Relaxed point defects in Sc2CoSbCaI4 (R3m)

Each is one defect in a periodic cell, named by the atoms that it adds and removes. Nearby atoms may have rearranged, and its site needn't be the most stable one. Unless it was free, the lattice is the bulk crystal's, which may come from another functional.

One I vacancy (Ca7Co7I27Sb7Sc14, net moment 1 μB), relaxed in r2SCAN+rVV10:
62
Lattice="8.5972 7.4454 0 -10.7465 3.7227 0 -21.493 4.9636 17.3985" pbc="T T T"
I -6.489 3.726 0.977
I -2.132 3.685 0.977
I 2.121 3.689 0.978
I 4.341 7.438 0.978
I -4.275 7.479 0.977
I -0.015 7.485 0.978
Sc -12.865 4.945 2.74
Sc -8.629 4.946 2.74
Sc -4.299 4.964 2.714
Sc -0.003 4.971 2.716
Sc -6.453 8.68 2.716
Sc -2.149 8.723 2.74
Sc 2.157 8.685 2.716
Co -10.747 3.723 3.726
Co -6.443 3.718 3.706
Co -2.148 3.729 3.706
Co -8.6 7.446 3.708
Co -4.305 7.444 3.706
Co 0.002 7.447 3.708
Co -6.448 11.165 3.708
Sb -8.594 2.482 4.369
Sb -4.292 2.48 4.368
Sb -10.748 6.207 4.369
Sb -6.453 6.199 4.368
Sb -2.151 6.211 4.368
Sb -8.597 9.927 4.369
Sb -4.3 9.925 4.369
Sc -10.746 3.723 6.084
Sc -6.44 3.72 6.06
Sc -8.596 7.448 6.061
Sc -4.305 7.44 6.06
Sc -12.897 7.454 6.06
Sc -10.745 11.166 6.062
Sc -6.45 11.168 6.062
I -17.194 4.963 7.79
I -12.899 4.969 7.788
I -8.591 4.965 7.788
I -15.045 8.687 7.794
I -10.745 8.687 7.79
I -6.448 8.687 7.79
I -12.898 12.404 7.788
I -19.342 6.208 11.249
I -12.894 9.923 11.25
I -15.049 13.65 11.249
I -15.045 6.204 11.255
I -10.746 6.203 11.257
I -17.194 9.928 11.257
I -8.598 9.927 11.257
Ca -17.197 4.965 13.101
Ca -23.643 8.683 13.101
Ca -19.344 8.685 13.104
Ca -15.042 8.687 13.101
Ca -10.747 8.687 13.104
Ca -17.194 12.409 13.104
Ca -12.896 12.409 13.089
I -25.795 7.446 14.953
I -21.494 7.435 14.955
I -17.191 7.448 14.953
I -23.641 11.164 14.953
I -19.344 11.168 14.957
I -15.036 11.173 14.955
I -10.755 11.174 14.955
